Relaxed surfaces of Sc4V2O11 (P-1)

Miller indices refer to the conventional cell with roughly a = 6.8 Å, b = 6.9 Å, c = 5.3 Å, alpha = 106.2°, beta = 98.4°, gamma = 108.9°. A slab's termination, or an adsorbate's site, needn't be the most stable one. Unless it was free, the lattice is the bulk crystal's, which may come from another functional.

A (02-1) slab with H added as an adsorbate (1 H, 33 O, 12 Sc and 6 V atoms, net moment 1 μB), relaxed in r2SCAN+U with the first 16 atoms held:
52
Lattice="6.7664 0 0 3.0221 10.1943 0 0 0 24.3399" pbc="T T F"
O 1.327 3.05 6.583
O 6.287 5.138 6.887
O 8.725 6.613 6.943
O 6.84 9.092 7.227
V 6.736 3.606 7.43
Sc 6.751 7.098 7.404
O 4.631 7.546 7.484
O 3.093 10.175 7.519
O 5.291 2.577 7.559
Sc 5.033 0.464 7.839
Sc 4.896 9.652 7.866
V 3.192 6.723 8.074
Sc 2.779 3.202 8.157
O 2.89 1.198 8.369
O 3.609 5.132 8.669
O 7.696 3.808 8.89
O 6.551 6.848 9.428
O 2.534 7.609 9.354
O 4.926 0.364 9.936
O 5.268 9.231 9.944
O 3.098 3.035 10.287
Sc 3.005 1.046 10.474
V 5.775 7.731 10.604
O 0.866 1.524 10.685
Sc 4.192 4.68 10.827
Sc 7.793 3.651 10.976
O 5.987 4.173 10.975
V 6.201 0.643 11.169
O 4.429 6.843 11.191
Sc 2.287 7.393 11.371
O 2.123 5.365 11.588
O 6.999 7.969 11.836
O 2.965 9.267 11.991
O 5.208 1.422 12.408
O 2.555 0.686 12.545
O 4.226 4.53 12.965
O 1.57 3.213 13.203
O 2.241 7.201 13.543
Sc 2.35 5.171 13.638
V 1.963 1.614 13.791
Sc 6.883 7.774 13.883
Sc 3.365 8.908 13.956
O 6.656 5.768 14.227
Sc 5.216 1.43 14.324
O 5.132 8.341 14.339
O 0.497 0.8 14.414
V 5.168 4.785 14.397
O 8.058 9.432 14.841
O 3.23 1.697 14.904
O 5.639 3.272 14.996
O 3.855 5.376 15.258
H 7.77 9.446 15.761

A (02-1) slab with H added as an adsorbate (1 H, 33 O, 12 Sc and 6 V atoms, net moment 1 μB), relaxed in r2SCAN+U with the first 16 atoms held:
52
Lattice="6.7664 0 0 3.0221 10.1943 0 0 0 24.3399" pbc="T T F"
O 1.327 3.05 6.583
O 6.287 5.138 6.887
O 8.725 6.613 6.943
O 6.84 9.092 7.227
V 6.736 3.606 7.43
Sc 6.751 7.098 7.404
O 4.631 7.546 7.484
O 3.093 10.175 7.519
O 5.291 2.577 7.559
Sc 5.033 0.464 7.839
Sc 4.896 9.652 7.866
V 3.192 6.723 8.074
Sc 2.779 3.202 8.157
O 2.89 1.198 8.369
O 3.609 5.132 8.669
O 7.696 3.808 8.89
O 2.533 7.636 9.332
O 6.578 6.874 9.438
O 5.272 9.248 9.936
O 4.962 0.389 9.969
O 3.065 3.019 10.302
Sc 2.956 1.044 10.462
V 5.764 7.734 10.612
O 0.767 1.508 10.656
Sc 4.153 4.676 10.943
Sc 7.757 3.677 10.98
O 5.954 4.168 10.986
V 6.171 0.632 11.198
O 4.397 6.861 11.15
Sc 2.216 7.341 11.343
O 2.05 5.366 11.538
O 6.967 7.987 11.849
O 2.936 9.321 11.878
O 5.363 1.489 12.385
O 2.639 0.728 12.494
O 4.156 4.675 13.026
O 1.541 3.214 13.138
O 2.287 7.209 13.435
Sc 2.27 5.195 13.643
V 1.979 1.64 13.749
Sc 3.325 8.907 13.949
Sc 6.934 7.911 13.968
O 0.548 0.812 14.345
O 6.81 5.784 14.257
Sc 5.179 1.26 14.407
V 5.346 4.734 14.425
O 5.105 8.315 14.351
O 8.139 9.462 14.616
O 3.212 1.757 14.887
O 5.681 3.181 14.989
O 3.683 5.267 15.321
H 3.652 5.364 16.274

A (02-1) slab with H added as an adsorbate (1 H, 33 O, 12 Sc and 6 V atoms, net moment 1 μB), relaxed in r2SCAN+U with the first 16 atoms held:
52
Lattice="6.7664 0 0 3.0221 10.1943 0 0 0 24.3399" pbc="T T F"
O 1.327 3.05 6.583
O 6.287 5.138 6.887
O 8.725 6.613 6.943
O 6.84 9.092 7.227
V 6.736 3.606 7.43
Sc 6.751 7.098 7.404
O 4.631 7.546 7.484
O 3.093 10.175 7.519
O 5.291 2.577 7.559
Sc 5.033 0.464 7.839
Sc 4.896 9.652 7.866
V 3.192 6.723 8.074
Sc 2.779 3.202 8.157
O 2.89 1.198 8.369
O 3.609 5.132 8.669
O 7.696 3.808 8.89
O 2.533 7.622 9.342
O 6.569 6.881 9.44
O 4.914 0.357 9.927
O 5.26 9.24 9.952
O 3.105 3.035 10.282
Sc 3.002 1.051 10.493
V 5.767 7.743 10.617
O 0.871 1.542 10.704
Sc 4.196 4.682 10.826
Sc 7.793 3.662 10.975
O 6.007 4.237 10.957
V 6.184 0.672 11.156
O 4.414 6.856 11.181
Sc 2.26 7.391 11.343
O 2.132 5.375 11.573
O 6.971 7.989 11.873
O 2.947 9.267 11.945
O 5.195 1.475 12.371
O 2.554 0.652 12.59
O 4.223 4.495 12.943
O 1.546 3.24 13.159
O 2.228 7.192 13.53
Sc 2.374 5.16 13.614
V 1.915 1.645 13.779
Sc 7.001 7.858 13.919
Sc 3.177 9.008 13.913
O 6.686 5.772 14.204
Sc 5.094 1.326 14.315
V 5.231 4.75 14.35
O 0.467 0.83 14.396
O 4.988 8.12 14.513
O 8.044 9.462 14.538
O 3.142 1.775 14.918
H 4.697 7.282 14.922
O 5.621 3.239 14.965
O 3.962 5.474 15.205

A (02-1) slab with H added as an adsorbate (1 H, 33 O, 12 Sc and 6 V atoms, net moment 1 μB), relaxed in r2SCAN+U with the first 16 atoms held:
52
Lattice="6.7664 0 0 3.0221 10.1943 0 0 0 24.3399" pbc="T T F"
O 1.327 3.05 6.583
O 6.287 5.138 6.887
O 8.725 6.613 6.943
O 6.84 9.092 7.227
V 6.736 3.606 7.43
Sc 6.751 7.098 7.404
O 4.631 7.546 7.484
O 3.093 10.175 7.519
O 5.291 2.577 7.559
Sc 5.033 0.464 7.839
Sc 4.896 9.652 7.866
V 3.192 6.723 8.074
Sc 2.779 3.202 8.157
O 2.89 1.198 8.369
O 3.609 5.132 8.669
O 7.696 3.808 8.89
O 2.571 7.66 9.327
O 6.706 6.932 9.415
O 5.203 9.307 9.903
O 4.942 0.408 9.992
O 3.028 3.014 10.302
Sc 2.887 0.984 10.439
V 5.692 7.681 10.581
O 0.713 1.53 10.708
Sc 4.132 4.704 10.826
O 5.94 4.22 10.947
Sc 7.736 3.688 10.958
V 6.12 0.648 11.224
O 4.277 6.838 11.236
Sc 8.905 7.334 11.278
O 2.049 5.346 11.593
O 6.963 7.984 11.91
O 2.863 9.314 11.908
O 5.316 1.501 12.427
O 2.555 0.698 12.553
O 4.184 4.443 12.962
O 1.512 3.221 13.193
O 2.215 7.185 13.533
Sc 2.349 5.157 13.619
V 1.928 1.64 13.788
Sc 6.976 7.846 13.869
Sc 3.166 8.959 13.916
O 6.649 5.749 14.18
O 0.495 0.793 14.406
Sc 5.134 1.312 14.429
V 5.205 4.729 14.351
O 4.969 8.131 14.552
O 8.066 9.468 14.55
O 3.172 1.749 14.92
O 5.621 3.227 15.009
H 4.7 7.288 14.968
O 3.95 5.471 15.208

A (02-1) slab (33 O, 12 Sc and 6 V atoms), relaxed in r2SCAN+U with the first 16 atoms held:
51
Lattice="6.7664 0 0 3.0221 10.1943 0 0 0 24.3399" pbc="T T F"
O 1.327 3.05 6.583
O 6.287 5.138 6.887
O 8.725 6.613 6.943
O 6.84 9.092 7.227
V 6.736 3.606 7.43
Sc 6.751 7.098 7.404
O 4.631 7.546 7.484
O 3.093 10.175 7.519
O 5.291 2.577 7.559
Sc 5.033 0.464 7.839
Sc 4.896 9.652 7.866
V 3.192 6.723 8.074
Sc 2.779 3.202 8.157
O 2.89 1.198 8.369
O 3.609 5.132 8.669
O 7.696 3.808 8.89
O 2.533 7.619 9.341
O 6.57 6.889 9.439
O 5.267 9.259 9.943
O 4.962 0.401 9.973
O 3.065 3.026 10.288
Sc 2.952 1.051 10.467
V 5.764 7.746 10.624
O 0.763 1.523 10.673
Sc 4.164 4.696 10.841
O 5.967 4.206 10.917
Sc 7.765 3.697 10.994
V 6.164 0.646 11.211
O 4.399 6.869 11.162
Sc 2.209 7.342 11.368
O 2.098 5.365 11.546
O 6.967 7.988 11.862
O 2.914 9.328 11.893
O 5.356 1.508 12.391
O 2.63 0.772 12.495
O 4.231 4.58 12.945
O 1.553 3.259 13.163
O 2.271 7.192 13.467
Sc 2.384 5.188 13.676
V 1.968 1.668 13.759
Sc 6.895 7.927 13.996
Sc 3.287 8.932 13.97
O 0.526 0.844 14.345
O 6.635 5.813 14.275
O 5.091 8.41 14.316
Sc 5.173 1.293 14.424
V 5.191 4.782 14.404
O 8.11 9.492 14.606
O 3.2 1.779 14.892
O 5.639 3.249 14.947
O 3.836 5.339 15.252
